Relaxed surfaces of PdAl (R-3)

Miller indices refer to the conventional cell with roughly a = 15.6 Å, c = 5.3 Å. A slab's termination, or an adsorbate's site, needn't be the most stable one. Unless it was free, the lattice is the bulk crystal's, which may come from another functional.

A (52-70) slab (52 Al and 52 Pd atoms), relaxed in RPBE:
104
Lattice="5.357 0 0 1.7857 33.0678 0 0 0 21.4327" pbc="T T F"
Pd 3.521 20.238 7.227
Al 6.233 20.266 7.153
Al 6.244 28.2 7.199
Al 4.35 0.01 7.316
Al 4.383 5.014 7.31
Pd 1.821 9.838 7.347
Al 4.523 9.891 7.268
Pd 3.512 28.232 7.301
Pd 1.663 0.063 7.368
Pd 1.697 4.937 7.366
Al 4.486 12.88 7.375
Al 4.435 17.819 7.38
Al 4.489 22.626 7.44
Al 2.686 7.382 7.474
Pd 1.798 12.926 7.456
Pd 1.747 17.803 7.505
Pd 1.786 22.688 7.517
Pd 1.763 25.77 7.507
Al 4.466 25.85 7.466
Al 4.391 30.686 7.479
Al 2.534 2.503 7.552
Pd 5.227 2.513 7.621
Pd 5.363 7.426 7.587
Pd 1.72 30.65 7.596
Al 2.656 15.339 7.663
Pd 5.358 15.366 7.71
Al 2.716 11.351 9.251
Pd 5.38 11.333 9.362
Al 2.682 19.256 9.416
Al 2.678 24.227 9.396
Pd 5.339 24.231 9.38
Al 0.795 1.005 9.54
Al 0.863 3.988 9.545
Al 0.958 8.877 9.529
Pd 5.327 19.282 9.478
Pd 5.304 29.149 9.513
Al 2.649 29.159 9.519
Pd 3.468 1.02 9.609
Pd 3.534 3.979 9.622
Pd 3.635 8.882 9.627
Al 0.914 13.813 9.64
Pd 3.612 13.818 9.695
Pd 3.568 16.788 9.721
Al 6.222 16.831 9.705
Al 6.269 21.748 9.696
Al 6.24 26.683 9.742
Al 4.528 6.426 9.833
Pd 3.587 21.745 9.791
Pd 3.581 26.67 9.84
Al 6.189 31.609 9.813
Pd 1.874 6.443 9.913
Pd 3.525 31.614 9.904
Pd 1.697 2.46 11.519
Pd 1.832 10.357 11.529
Al 4.401 2.477 11.599
Al 4.525 10.362 11.62
Pd 1.776 15.301 11.592
Pd 1.77 20.225 11.642
Al 4.474 15.288 11.691
Al 4.445 20.223 11.736
Al 4.492 25.14 11.727
Pd 1.789 25.183 11.711
Pd 1.745 28.153 11.737
Pd 5.293 0.021 11.806
Pd 5.394 4.923 11.81
Pd 5.461 7.883 11.824
Al 4.443 28.158 11.793
Al 2.613 0.026 11.903
Al 2.708 4.915 11.888
Al 2.776 7.897 11.893
Al 2.708 12.812 11.914
Pd 5.41 12.822 11.919
Al 2.679 17.744 12.037
Al 2.675 22.715 12.017
Pd 5.387 22.689 11.954
Pd 5.375 17.74 12.052
Pd 5.333 30.638 12.071
Al 2.641 30.62 12.182
Pd 5.356 26.605 13.723
Pd 3.565 1.477 13.846
Pd 3.702 6.39 13.812
Pd 3.637 11.32 13.837
Al 2.7 26.632 13.769
Al 1.038 6.4 13.88
Pd 3.594 16.201 13.926
Pd 3.571 19.283 13.915
Pd 3.61 24.168 13.928
Al 0.886 1.521 13.958
Al 0.966 11.284 13.954
Al 0.891 16.121 13.967
Al 6.225 19.344 13.992
Pd 3.559 29.045 13.977
Al 4.545 3.889 14.123
Pd 1.874 3.966 14.067
Pd 1.909 8.84 14.065
Al 4.578 8.893 14.117
Pd 1.845 13.738 14.132
Al 6.279 24.152 14.053
Al 6.228 29.091 14.058
Pd 3.536 32.132 14.086
Al 4.47 13.771 14.233
Pd 1.836 21.733 14.206
Al 6.191 32.079 14.165
Al 4.481 21.705 14.28

A (52-70) slab with H added as an adsorbate (52 Al, 1 H and 52 Pd atoms), relaxed in RPBE with the first 52 atoms held:
105
Lattice="5.357 0 0 1.7857 33.0678 0 0 0 21.4327" pbc="T T F"
Al 6.233 20.266 5.903
Al 6.244 28.2 5.949
Al 4.523 9.891 6.018
Pd 3.521 20.238 5.977
Al 4.35 0.01 6.066
Pd 1.663 0.063 6.118
Pd 1.697 4.937 6.116
Al 4.383 5.014 6.06
Pd 1.821 9.838 6.097
Al 4.486 12.88 6.125
Al 4.435 17.819 6.13
Pd 3.512 28.232 6.051
Al 2.686 7.382 6.224
Pd 1.798 12.926 6.206
Al 4.489 22.626 6.19
Al 4.466 25.85 6.216
Al 4.391 30.686 6.229
Al 2.534 2.503 6.302
Pd 5.363 7.426 6.337
Pd 1.747 17.803 6.255
Pd 1.786 22.688 6.267
Pd 1.763 25.77 6.257
Pd 1.72 30.65 6.346
Pd 5.227 2.513 6.371
Al 2.656 15.339 6.413
Pd 5.358 15.366 6.46
Al 2.716 11.351 8.001
Pd 5.38 11.333 8.112
Al 2.678 24.227 8.146
Pd 5.339 24.231 8.13
Al 2.682 19.256 8.166
Pd 5.327 19.282 8.228
Al 0.795 1.005 8.29
Al 0.863 3.988 8.295
Al 0.958 8.877 8.279
Pd 5.304 29.149 8.263
Al 2.649 29.159 8.269
Pd 3.468 1.02 8.359
Pd 3.534 3.979 8.372
Pd 3.635 8.882 8.377
Al 0.914 13.813 8.39
Pd 3.612 13.818 8.445
Al 6.269 21.748 8.446
Pd 3.568 16.788 8.471
Al 6.222 16.831 8.455
Pd 3.587 21.745 8.541
Al 6.24 26.683 8.492
Al 4.528 6.426 8.583
Pd 3.581 26.67 8.59
Al 6.189 31.609 8.563
Pd 1.874 6.443 8.663
Pd 3.525 31.614 8.654
Pd 1.691 2.456 10.273
Pd 1.823 10.353 10.282
Al 4.391 2.477 10.358
Al 4.517 10.363 10.372
Pd 1.77 15.302 10.357
Pd 1.774 20.222 10.401
Al 4.448 15.289 10.465
Al 4.434 20.22 10.497
Al 4.491 25.137 10.48
Pd 1.785 25.184 10.458
Pd 1.738 28.15 10.492
Al 4.435 28.161 10.545
Pd 5.292 0.021 10.559
Al 2.704 4.912 10.641
Pd 5.39 4.92 10.561
Al 2.772 7.901 10.647
Pd 5.458 7.877 10.58
Al 2.611 0.022 10.661
Al 2.7 12.806 10.662
Pd 5.399 12.828 10.673
Al 2.681 17.746 10.745
Pd 5.381 22.684 10.711
Pd 5.391 17.738 10.83
Al 2.668 22.721 10.765
Pd 5.329 30.639 10.823
Al 2.636 30.621 10.941
Al 2.689 26.631 12.524
Pd 5.343 26.605 12.476
Pd 3.559 1.481 12.603
Al 1.03 6.396 12.638
Pd 3.694 6.391 12.563
Pd 3.629 11.316 12.587
Al 0.882 1.517 12.72
Al 0.953 11.273 12.705
Al 6.195 16.052 12.714
Pd 3.512 16.254 12.728
Pd 3.508 19.233 12.706
Al 6.189 19.403 12.736
Pd 3.603 24.168 12.681
Pd 3.553 29.043 12.731
Pd 1.872 3.965 12.824
Pd 1.906 8.833 12.823
Al 6.273 24.165 12.809
Al 6.22 29.098 12.815
Pd 3.537 32.129 12.845
Al 4.541 3.892 12.878
Al 4.573 8.893 12.872
Pd 1.827 13.71 12.882
Al 6.186 32.081 12.923
Al 4.427 13.791 12.98
Al 4.443 21.689 13.028
Pd 1.822 21.759 12.961
H 2.66 17.751 13.454

A (52-70) slab with H added as an adsorbate (52 Al, 1 H and 52 Pd atoms), relaxed in RPBE with the first 52 atoms held:
105
Lattice="5.357 0 0 1.7857 33.0678 0 0 0 21.4327" pbc="T T F"
Al 6.233 20.266 5.903
Al 6.244 28.2 5.949
Al 4.523 9.891 6.018
Pd 3.521 20.238 5.977
Al 4.35 0.01 6.066
Pd 1.663 0.063 6.118
Pd 1.697 4.937 6.116
Al 4.383 5.014 6.06
Pd 1.821 9.838 6.097
Al 4.486 12.88 6.125
Al 4.435 17.819 6.13
Pd 3.512 28.232 6.051
Al 2.686 7.382 6.224
Pd 1.798 12.926 6.206
Al 4.489 22.626 6.19
Al 4.466 25.85 6.216
Al 4.391 30.686 6.229
Al 2.534 2.503 6.302
Pd 5.363 7.426 6.337
Pd 1.747 17.803 6.255
Pd 1.786 22.688 6.267
Pd 1.763 25.77 6.257
Pd 1.72 30.65 6.346
Pd 5.227 2.513 6.371
Al 2.656 15.339 6.413
Pd 5.358 15.366 6.46
Al 2.716 11.351 8.001
Pd 5.38 11.333 8.112
Al 2.678 24.227 8.146
Pd 5.339 24.231 8.13
Al 2.682 19.256 8.166
Pd 5.327 19.282 8.228
Al 0.795 1.005 8.29
Al 0.863 3.988 8.295
Al 0.958 8.877 8.279
Pd 5.304 29.149 8.263
Al 2.649 29.159 8.269
Pd 3.468 1.02 8.359
Pd 3.534 3.979 8.372
Pd 3.635 8.882 8.377
Al 0.914 13.813 8.39
Pd 3.612 13.818 8.445
Al 6.269 21.748 8.446
Pd 3.568 16.788 8.471
Al 6.222 16.831 8.455
Pd 3.587 21.745 8.541
Al 6.24 26.683 8.492
Al 4.528 6.426 8.583
Pd 3.581 26.67 8.59
Al 6.189 31.609 8.563
Pd 1.874 6.443 8.663
Pd 3.525 31.614 8.654
Pd 1.697 2.452 10.276
Pd 1.828 10.357 10.284
Pd 1.769 15.301 10.345
Al 4.381 2.474 10.366
Al 4.521 10.361 10.373
Pd 1.768 20.222 10.394
Al 4.465 15.286 10.451
Al 4.444 20.223 10.491
Al 4.492 25.135 10.479
Pd 1.787 25.185 10.465
Pd 1.741 28.158 10.494
Al 4.442 28.156 10.545
Al 2.635 0.026 10.622
Pd 5.311 0.011 10.6
Al 2.697 4.923 10.636
Pd 5.381 4.907 10.566
Al 2.77 7.908 10.649
Pd 5.455 7.874 10.58
Al 2.704 12.813 10.67
Pd 5.404 12.823 10.671
Pd 5.385 22.687 10.708
Al 2.674 17.741 10.796
Pd 5.367 17.738 10.801
Al 2.67 22.713 10.772
Pd 5.331 30.654 10.838
Al 2.658 30.605 10.926
Al 2.69 26.631 12.53
Pd 5.346 26.596 12.481
Al 1.022 6.409 12.639
Pd 3.685 6.396 12.566
Pd 3.634 11.319 12.588
Pd 3.546 1.458 12.653
Al 0.843 1.572 12.663
Al 0.96 11.29 12.711
Al 0.89 16.128 12.731
Pd 3.59 16.2 12.683
Pd 3.572 19.28 12.669
Pd 3.607 24.166 12.682
Pd 3.56 29.043 12.728
Pd 1.858 3.978 12.818
Pd 1.905 8.846 12.825
Al 6.228 19.329 12.75
Al 6.279 24.146 12.81
Al 6.22 29.069 12.825
Al 4.507 3.902 12.893
Al 4.576 8.896 12.876
Pd 1.845 13.742 12.886
Al 6.303 31.964 12.905
Pd 3.563 32.169 12.858
Al 4.47 13.774 12.987
Pd 1.837 21.725 12.962
Al 4.481 21.702 13.033
H 4.995 32.944 13.801

A (52-70) slab with H added as an adsorbate (52 Al, 1 H and 52 Pd atoms), relaxed in RPBE with the first 52 atoms held:
105
Lattice="5.357 0 0 1.7857 33.0678 0 0 0 21.4327" pbc="T T F"
Al 6.233 20.266 5.903
Al 6.244 28.2 5.949
Al 4.523 9.891 6.018
Pd 3.521 20.238 5.977
Al 4.35 0.01 6.066
Pd 1.663 0.063 6.118
Pd 1.697 4.937 6.116
Al 4.383 5.014 6.06
Pd 1.821 9.838 6.097
Al 4.486 12.88 6.125
Al 4.435 17.819 6.13
Pd 3.512 28.232 6.051
Al 2.686 7.382 6.224
Pd 1.798 12.926 6.206
Al 4.489 22.626 6.19
Al 4.466 25.85 6.216
Al 4.391 30.686 6.229
Al 2.534 2.503 6.302
Pd 5.363 7.426 6.337
Pd 1.747 17.803 6.255
Pd 1.786 22.688 6.267
Pd 1.763 25.77 6.257
Pd 1.72 30.65 6.346
Pd 5.227 2.513 6.371
Al 2.656 15.339 6.413
Pd 5.358 15.366 6.46
Al 2.716 11.351 8.001
Pd 5.38 11.333 8.112
Al 2.678 24.227 8.146
Pd 5.339 24.231 8.13
Al 2.682 19.256 8.166
Pd 5.327 19.282 8.228
Al 0.795 1.005 8.29
Al 0.863 3.988 8.295
Al 0.958 8.877 8.279
Pd 5.304 29.149 8.263
Al 2.649 29.159 8.269
Pd 3.468 1.02 8.359
Pd 3.534 3.979 8.372
Pd 3.635 8.882 8.377
Al 0.914 13.813 8.39
Pd 3.612 13.818 8.445
Al 6.269 21.748 8.446
Pd 3.568 16.788 8.471
Al 6.222 16.831 8.455
Pd 3.587 21.745 8.541
Al 6.24 26.683 8.492
Al 4.528 6.426 8.583
Pd 3.581 26.67 8.59
Al 6.189 31.609 8.563
Pd 1.874 6.443 8.663
Pd 3.525 31.614 8.654
Pd 1.693 2.469 10.262
Al 4.39 2.491 10.343
Pd 1.826 10.362 10.283
Pd 1.769 15.3 10.343
Al 4.518 10.366 10.373
Pd 1.765 20.215 10.393
Al 4.465 15.284 10.453
Al 4.441 20.214 10.492
Al 4.478 25.112 10.472
Pd 1.78 25.172 10.462
Pd 1.746 28.142 10.479
Al 4.44 28.142 10.53
Pd 5.278 0.028 10.561
Al 2.702 4.927 10.639
Pd 5.387 4.93 10.561
Al 2.768 7.913 10.647
Pd 5.455 7.885 10.578
Al 2.595 0.029 10.666
Al 2.703 12.815 10.669
Pd 5.403 12.825 10.67
Pd 5.381 22.674 10.709
Al 2.672 17.736 10.793
Pd 5.365 17.732 10.797
Al 2.664 22.697 10.774
Al 2.638 30.628 10.931
Pd 5.342 30.652 10.911
Pd 5.327 26.546 12.468
Al 2.677 26.589 12.536
Pd 3.515 1.536 12.582
Al 1.022 6.425 12.641
Pd 3.687 6.415 12.564
Pd 3.633 11.323 12.588
Al 0.843 1.575 12.674
Al 0.958 11.295 12.713
Al 0.892 16.131 12.733
Pd 3.591 16.199 12.684
Pd 3.571 19.265 12.67
Pd 3.603 24.133 12.684
Pd 3.532 29 12.704
Pd 1.851 4 12.816
Pd 1.907 8.856 12.824
Al 6.23 19.306 12.754
Al 6.279 24.117 12.815
Al 6.181 28.972 12.772
Al 4.515 3.927 12.884
Al 4.581 8.906 12.879
Pd 1.844 13.744 12.886
Pd 3.478 32.156 12.9
Al 6.084 32.186 12.928
Al 4.472 13.776 12.988
Pd 1.835 21.701 12.967
Al 4.483 21.678 13.036
H 2.026 31.711 13.982

A (52-70) slab with CO added as an adsorbate (52 Al, 1 C, 1 O and 52 Pd atoms), relaxed in RPBE with the first 52 atoms held:
106
Lattice="5.357 0 0 1.7857 33.0678 0 0 0 21.4327" pbc="T T F"
Al 6.233 20.266 5.903
Al 6.244 28.2 5.949
Al 4.523 9.891 6.018
Pd 3.521 20.238 5.977
Al 4.35 0.01 6.066
Pd 1.663 0.063 6.118
Pd 1.697 4.937 6.116
Al 4.383 5.014 6.06
Pd 1.821 9.838 6.097
Al 4.486 12.88 6.125
Al 4.435 17.819 6.13
Pd 3.512 28.232 6.051
Al 2.686 7.382 6.224
Pd 1.798 12.926 6.206
Al 4.489 22.626 6.19
Al 4.466 25.85 6.216
Al 4.391 30.686 6.229
Al 2.534 2.503 6.302
Pd 5.363 7.426 6.337
Pd 1.747 17.803 6.255
Pd 1.786 22.688 6.267
Pd 1.763 25.77 6.257
Pd 1.72 30.65 6.346
Pd 5.227 2.513 6.371
Al 2.656 15.339 6.413
Pd 5.358 15.366 6.46
Al 2.716 11.351 8.001
Pd 5.38 11.333 8.112
Al 2.678 24.227 8.146
Pd 5.339 24.231 8.13
Al 2.682 19.256 8.166
Pd 5.327 19.282 8.228
Al 0.795 1.005 8.29
Al 0.863 3.988 8.295
Al 0.958 8.877 8.279
Pd 5.304 29.149 8.263
Al 2.649 29.159 8.269
Pd 3.468 1.02 8.359
Pd 3.534 3.979 8.372
Pd 3.635 8.882 8.377
Al 0.914 13.813 8.39
Pd 3.612 13.818 8.445
Al 6.269 21.748 8.446
Pd 3.568 16.788 8.471
Al 6.222 16.831 8.455
Pd 3.587 21.745 8.541
Al 6.24 26.683 8.492
Al 4.528 6.426 8.583
Pd 3.581 26.67 8.59
Al 6.189 31.609 8.563
Pd 1.874 6.443 8.663
Pd 3.525 31.614 8.654
Pd 1.69 2.45 10.275
Al 4.508 10.385 10.343
Pd 1.765 15.305 10.348
Al 4.388 2.477 10.365
Pd 1.816 10.324 10.351
Pd 1.768 20.222 10.393
Pd 5.385 4.917 10.541
Al 4.46 15.294 10.455
Al 4.445 20.226 10.493
Al 4.493 25.137 10.481
Pd 1.789 25.181 10.462
Pd 1.741 28.149 10.493
Al 4.439 28.157 10.547
Pd 5.294 0.02 10.558
Al 2.704 4.904 10.634
Pd 5.469 7.887 10.62
Pd 5.392 12.843 10.646
Al 2.616 0.019 10.662
Al 2.753 7.896 10.66
Al 2.688 12.816 10.658
Pd 5.387 22.688 10.709
Al 2.673 17.744 10.797
Pd 5.366 17.742 10.795
Al 2.671 22.713 10.772
Pd 5.334 30.636 10.822
Al 2.639 30.618 10.941
Pd 3.687 6.393 12.542
Al 2.693 26.626 12.525
Pd 5.35 26.6 12.477
Pd 3.568 1.477 12.606
Al 1.014 6.328 12.617
Pd 3.632 11.335 12.565
Al 0.886 1.504 12.72
Al 0.938 11.351 12.685
Al 0.895 16.145 12.733
Pd 3.598 16.207 12.684
Pd 3.574 19.282 12.671
Pd 3.609 24.164 12.682
Pd 3.556 29.038 12.731
Pd 1.887 3.944 12.82
Al 4.518 8.918 12.8
Al 6.231 19.324 12.752
Al 6.281 24.149 12.812
Al 6.222 29.098 12.816
Pd 3.545 32.12 12.846
Al 4.55 3.9 12.896
Pd 1.855 13.758 12.883
Al 6.195 32.076 12.924
Pd 1.822 8.825 13.035
Al 4.48 13.781 12.997
Pd 1.837 21.724 12.963
Al 4.484 21.701 13.034
C 1.679 8.827 14.981
O 1.657 8.818 16.134
